Relaxed structures: Cmcm BaZnOS(010) on R-3m AgInO2(11-20)

3 cells of BaZnOS(010) on 2 of AgInO2(11-20), with [10-1] along [2-201]; the film is strained by +3.4% and −3.8% in the plane and +0.9% along its normal. The learned potential PET-MAD placed the film on the substrate, for up to three pairs of terminations. DFT then relaxed up to 6 Å on each side of the interface, with the rest of the substrate held and the rest of the film rigid, and the same atoms of each slab alone.

The interface (28 Ag, 18 Ba, 28 In, 74 O, 18 S and 18 Zn atoms), relaxed in r2SCAN+rVV10:
184
Lattice="-3.7822 6.3041 0 -7.5644 -6.3041 0 0 0 56" pbc="T T F"
O -8.327 -2.1 7.472
O -2.654 -2.1 7.472
O -8.693 2.076 7.485
O -3.019 2.076 7.485
In -6.619 -3.165 7.612
In -4.728 3.139 7.612
Ag -8.507 -0.012 7.678
Ag -2.834 -0.012 7.678
In -7.564 3.145 9.016
In -1.891 3.145 9.016
O -7.613 -4.258 9.166
O -5.626 -2.06 9.159
O -5.722 2.046 9.166
O -3.735 4.244 9.159
Ag -5.672 -0.006 9.278
Ag -3.781 6.298 9.278
O -8.508 -2.087 10.732
O -2.835 -2.087 10.732
O -8.51 2.082 10.736
O -2.836 2.082 10.736
In -6.618 -3.155 10.768
Ag -8.505 -0.002 10.76
Ag -2.832 -0.002 10.76
In -4.727 3.149 10.768
O -7.564 -4.23 12.374
In -3.782 -3.152 12.374
O -5.673 -2.075 12.374
Ag -5.673 0 12.374
Ag 0 0 12.374
O -5.673 2.074 12.374
In -1.891 3.152 12.374
O -3.782 4.23 12.374
In -6.619 -3.152 14.012
O -8.51 -2.075 14.012
O -2.837 -2.075 14.012
Ag -8.51 0 14.012
Ag -2.837 0 14.012
O -8.51 2.074 14.012
O -2.837 2.074 14.012
In -4.728 3.152 14.012
O -7.564 -4.23 15.65
In -3.782 -3.152 15.65
O -5.673 -2.075 15.65
Ag -5.673 0 15.65
Ag 0 0 15.65
O -5.673 2.074 15.65
In -1.891 3.152 15.65
O -3.782 4.23 15.65
In -6.619 -3.152 17.288
O -8.51 -2.075 17.288
O -2.837 -2.075 17.288
Ag -8.51 0 17.288
Ag -2.837 0 17.288
O -8.51 2.074 17.288
O -2.837 2.074 17.288
In -4.728 3.152 17.288
O -7.564 -4.23 18.925
In -3.782 -3.152 18.925
O -5.673 -2.075 18.925
Ag -5.673 0 18.925
Ag 0 0 18.925
O -5.673 2.074 18.925
In -1.891 3.152 18.925
O -3.782 4.23 18.925
In -6.619 -3.152 20.563
O -8.51 -2.075 20.563
O -2.837 -2.075 20.563
Ag -8.51 0 20.563
Ag -2.837 0 20.563
O -8.51 2.074 20.563
O -2.837 2.074 20.563
In -4.728 3.152 20.563
O -7.564 -4.23 22.201
In -3.782 -3.152 22.201
O -5.673 -2.075 22.201
Ag -5.673 0 22.201
Ag 0 0 22.201
O -5.673 2.074 22.201
In -1.891 3.152 22.201
O -3.782 4.23 22.201
In -6.619 -3.152 23.838
O -8.51 -2.075 23.838
O -2.837 -2.075 23.838
Ag -8.51 0 23.838
Ag -2.837 0 23.838
O -8.51 2.074 23.838
O -2.837 2.074 23.838
In -4.728 3.152 23.838
O -3.758 4.282 25.31
In -3.792 -3.095 25.423
Ag -7.538 -6.261 25.454
In -9.472 -3.108 25.504
O -5.709 -2.036 25.516
Ag -5.653 0.062 25.511
O -7.568 -4.179 25.56
O -5.657 2.161 25.559
Ag -8.314 0.055 26.913
O -2.978 -1.795 26.969
O -8.396 2.114 27.015
O -8.344 -2.029 27.139
Ag -3.045 0.308 27.072
In -4.809 3.489 27.12
In -6.556 -3.203 27.189
O -2.941 2.398 27.243
O -3.742 5.106 27.922
Ag -5.818 0.364 28.373
In -3.763 -2.828 28.632
In -9.743 -2.348 28.687
Ag -0.703 0.635 28.739
O -5.708 2.573 28.939
O -5.732 -3.021 29.118
O -8.84 -3.847 29.774
S -3.077 -0.88 30.418
S -6.805 -0.57 30.511
S -10.494 -0.82 30.724
Ba -6.787 -3.791 31.341
Ba -2.974 2.252 31.681
Zn -1.181 -0.872 31.778
Zn -4.924 -0.803 31.8
Ba -6.719 2.321 31.769
Zn -8.586 -0.767 31.897
O -8.565 -2.4 33.045
O -4.88 -2.378 33.021
O -1.195 0.707 33.019
O -4.932 3.886 33.042
O -8.581 0.755 33.144
O -4.871 0.752 33.08
Zn -8.605 -3.988 34.228
Zn -4.923 -3.942 34.273
Zn -4.866 2.338 34.334
Ba -10.554 -0.792 34.412
Ba -6.759 -0.831 34.509
Ba -2.998 -0.811 34.486
S -2.949 2.371 35.536
S -6.776 -3.995 35.583
S -6.78 2.368 35.566
S -8.657 -0.802 37.038
S -4.875 -0.802 37.038
S -1.092 -0.802 37.038
Ba -8.657 -3.954 38.14
Ba -4.875 -3.954 38.14
Ba -4.875 2.35 38.14
Zn -10.548 -0.802 38.306
Zn -6.765 -0.802 38.306
Zn -2.983 -0.802 38.306
O -6.766 -5.53 39.548
O -6.766 -2.377 39.548
O -2.983 -2.377 39.548
O -6.766 0.774 39.548
O -2.984 0.774 39.548
O -2.983 3.927 39.548
Zn -6.766 -3.954 40.791
Zn -6.766 2.35 40.791
Zn -2.984 2.35 40.791
Ba -8.657 -0.802 40.958
Ba -4.875 -0.802 40.958
Ba -1.092 -0.802 40.958
S -8.657 -3.954 42.06
S -4.875 -3.954 42.06
S -4.875 2.35 42.06
S -10.548 -0.802 43.513
S -6.766 -0.802 43.513
S -2.983 -0.802 43.513
Ba -6.762 -3.95 44.651
Ba -6.762 2.354 44.651
Ba -2.98 2.354 44.651
Zn -8.657 -0.802 44.764
Zn -4.875 -0.802 44.764
Zn -1.093 -0.802 44.764
O -8.661 -2.337 46.041
O -4.879 -2.337 46.041
O -8.66 0.725 46.049
O -4.878 0.725 46.049
O -1.096 0.725 46.049
O -4.879 3.967 46.041
Zn -8.659 -3.957 47.317
Zn -4.876 -3.957 47.317
Zn -4.876 2.347 47.317
Ba -10.547 -0.806 47.37
Ba -6.765 -0.806 47.37
Ba -2.983 -0.806 47.37
S -6.766 -3.953 48.536
S -6.766 2.351 48.536
S -2.984 2.351 48.536

The strained slab of Cmcm BaZnOS(010) alone (18 Ba, 18 O, 18 S and 18 Zn atoms), relaxed in r2SCAN+rVV10:
72
Lattice="-3.7822 6.3041 0 -7.5644 -6.3041 0 0 0 32" pbc="T T F"
S -10.543 -0.787 7.022
S -6.761 -0.785 7.024
S -2.978 -0.786 7.022
Ba -6.762 -3.944 8.193
Zn -8.653 -0.79 8.24
Zn -4.869 -0.789 8.24
Zn -1.088 -0.791 8.239
Ba -6.763 2.362 8.189
Ba -2.979 2.357 8.188
O -8.651 -2.412 9.51
O -4.869 -2.412 9.508
O -8.655 0.834 9.514
O -4.869 0.835 9.514
O -1.092 0.835 9.514
O -4.872 3.893 9.51
Zn -8.652 -3.938 10.798
Zn -4.868 -3.938 10.797
Zn -4.869 2.366 10.796
Ba -10.541 -0.787 10.899
Ba -6.759 -0.783 10.9
Ba -2.975 -0.784 10.899
S -6.76 -3.941 12.052
S -6.76 2.361 12.053
S -2.979 2.364 12.053
S -8.65 -0.787 13.48
S -4.868 -0.787 13.48
S -1.086 -0.787 13.48
Ba -8.651 -3.939 14.582
Ba -4.869 -3.939 14.582
Ba -4.869 2.365 14.582
Zn -10.541 -0.787 14.748
Zn -6.759 -0.787 14.748
Zn -2.977 -0.787 14.748
O -6.76 -5.515 15.99
O -6.759 -2.362 15.99
O -2.977 -2.362 15.99
O -6.76 0.789 15.99
O -2.978 0.789 15.99
O -2.977 3.942 15.99
Zn -6.76 -3.939 17.233
Zn -6.76 2.365 17.233
Zn -2.977 2.365 17.233
Ba -8.65 -0.787 17.4
Ba -4.868 -0.787 17.4
Ba -1.086 -0.787 17.4
S -8.651 -3.939 18.502
S -4.869 -3.939 18.502
S -4.869 2.365 18.502
S -10.542 -0.787 19.954
S -6.759 -0.787 19.954
S -2.977 -0.787 19.954
Ba -6.756 -3.935 21.093
Ba -6.756 2.369 21.093
Ba -2.974 2.369 21.093
Zn -8.651 -0.787 21.206
Zn -4.868 -0.787 21.206
Zn -1.086 -0.787 21.206
O -8.655 -2.322 22.483
O -4.873 -2.322 22.483
O -8.654 0.74 22.491
O -4.872 0.74 22.491
O -1.09 0.74 22.491
O -4.873 3.982 22.483
Zn -8.652 -3.942 23.759
Zn -4.87 -3.942 23.759
Ba -10.541 -0.791 23.811
Ba -6.759 -0.791 23.811
Ba -2.976 -0.791 23.811
Zn -4.87 2.362 23.759
S -6.76 -3.938 24.978
S -6.76 2.366 24.978
S -2.978 2.366 24.978
